Relaxed crystal structures

ErFeO3 (Pnma), relaxed in r2SCAN+U:
{"group": "Pnma", "cell": {"a": 5.573, "b": 7.587, "c": 5.229}, "sites": [["Er", "4c", 0.0715, 0.25, 0.4789], ["Fe", "4a", 0, 0, 0], ["O", "4c", 0.4554, 0.25, 0.6195], ["O", "8d", 0.1941, 0.5611, 0.6907]]}

FeSO4 (Cmcm), relaxed in HSE06:
{"group": "Cmcm", "cell": {"a": 5.258, "b": 8.048, "c": 6.689}, "sites": [["Fe", "4a", 0, 0, 0], ["S", "4c", 0, 0.3454, 0.25], ["O", "8f", 0, 0.2446, 0.0688], ["O", "8g", 0.231, 0.4521, 0.25]]}
